Relaxed crystal structures

Si2(CN2)N2 (Pc), no spin, relaxed in r2SCAN:
{"group": "Pc", "cell": {"a": 6.962, "b": 5.466, "c": 4.853, "beta": 102.68}, "sites": [["Si", "2a", 0.4257, 0.8471, 0.3617], ["Si", "2a", 0.6212, 0.6532, 0.9234], ["N", "2a", 0.4786, 0.8758, 0.7235], ["N", "2a", 0.5674, 0.6237, 0.2518], ["N", "2a", 0.1844, 0.7799, 0.2416], ["N", "2a", 0.8622, 0.7203, 0.9433], ["C", "2a", 0.0231, 0.75, 0.0952]]}

KC4N3 (P-6m2), relaxed in r2SCAN:
{"group": "P-6m2", "cell": {"a": 4.908, "c": 4.611}, "sites": [["K", "1b", 0, 0, 0.5], ["C", "1e", "2/3", "1/3", 0], ["C", "3j", 0.4908, 0.5092, 0], ["N", "3j", 0.1737, 0.8263, 0]]}

KC2N3 (P-62m), no spin, relaxed in r2SCAN:
{"group": "P-62m", "cell": {"a": 8.485, "c": 3.878}, "sites": [["K", "3g", 0.7523, 0, 0.5], ["N", "3f", 0.3677, 0, 0], ["C", "6j", 0.5246, 0.1644, 0], ["N", "6j", 0.4936, 0.3072, 0]]}

KC2N3 (P1), relaxed in r2SCAN:
{"group": "P1", "cell": {"a": 8.448, "b": 8.429, "c": 3.988, "alpha": 93.25, "beta": 78.85, "gamma": 119.98}, "sites": [["K", "1a", 0.765, 0.003, 0.4], ["K", "1a", 0.0093, 0.7474, 0.5505], ["K", "1a", 0.2607, 0.254, 0.5981], ["N", "1a", 0.3855, 0.0047, -0.054], ["N", "1a", 0.0087, 0.3693, 0.036], ["N", "1a", 0.6383, 0.6343, 0.0654], ["C", "1a", 0.5406, 0.1694, -0.0327], ["C", "1a", 0.8449, 0.3617, 0.0267], ["C", "1a", 0.6466, 0.4769, 0.0535], ["C", "1a", 0.1734, 0.5269, 0.0338], ["C", "1a", 0.3757, 0.8389, -0.0341], ["C", "1a", 0.4831, 0.6429, 0.0482], ["N", "1a", 0.5072, 0.3121, -0.0068], ["N", "1a", 0.7109, 0.1925, -0.0419], ["N", "1a", 0.8142, 0.5032, 0.0966], ["N", "1a", 0.3098, 0.4974, 0.0965], ["N", "1a", 0.2025, 0.6943, -0.0402], ["N", "1a", 0.52, 0.8168, -0.0084]]}

NaC2N3 (C2), relaxed in r2SCAN:
{"group": "C2", "cell": {"a": 14.525, "b": 8.367, "c": 3.471, "beta": 101.18}, "sites": [["Na", "2a", 0, 0, 0], ["Na", "4c", 0.1348, 0.5776, 0.8897], ["C", "4c", 0.0819, 0.2786, 0.4939], ["C", "4c", 0.1819, 0.0621, 0.5567], ["C", "4c", 0.2368, 0.3143, 0.4506], ["N", "2b", 0, 0.3554, 0.5], ["N", "4c", 0.0961, 0.1227, 0.581], ["N", "4c", 0.1501, 0.3768, 0.4118], ["N", "4c", 0.1856, 0.9006, 0.5773], ["N", "4c", 0.2456, 0.6558, 0.4908]]}

KC2N3 (R3), relaxed in r2SCAN:
{"group": "R3", "cell": {"a": 6.465, "c": 13.027}, "sites": [["K", "3a", 0, 0, 0.126], ["K", "3a", 0, 0, 0.8974], ["C", "3a", 0, 0, 0.3458], ["C", "9b", 0.5911, 0.4919, 0.0104], ["N", "9b", 0.5484, 0.6772, 1.0103], ["N", "9b", 0.4265, 0.2587, 0.0113]]}

CsC2N3 (R3), no spin, relaxed in r2SCAN:
{"group": "R3", "cell": {"a": 6.506, "c": 15.362}, "sites": [["Cs", "3a", 0, 0, 0.125], ["Cs", "3a", 0, 0, 0.8874], ["C", "3a", 0, 0, 0.3399], ["C", "9b", 0.5905, 0.4904, 0.0052], ["N", "9b", 0.5459, 0.6738, 0.0055], ["N", "9b", 0.428, 0.2581, 0.0054]]}

RbC2N3 (R3), no spin, relaxed in r2SCAN:
{"group": "R3", "cell": {"a": 6.488, "c": 14.027}, "sites": [["Rb", "3a", 0, 0, 0.118], ["Rb", "3a", 0, 0, 0.8838], ["C", "3a", 0, 0, 0.3351], ["C", "9b", 0.5908, 0.4911, -0.0003], ["N", "9b", 0.547, 0.6753, 0.0001], ["N", "9b", 0.4273, 0.2585, 0.0001]]}

CsC2N3 (R3), relaxed in r2SCAN:
{"group": "R3", "cell": {"a": 6.506, "c": 15.36}, "sites": [["Cs", "3a", 0, 0, 0.125], ["Cs", "3a", 0, 0, 0.8874], ["C", "3a", 0, 0, 0.3399], ["C", "9b", 0.5905, 0.4904, 0.0052], ["N", "9b", 0.5459, 0.6738, 0.0055], ["N", "9b", 0.428, 0.2581, 0.0054]]}
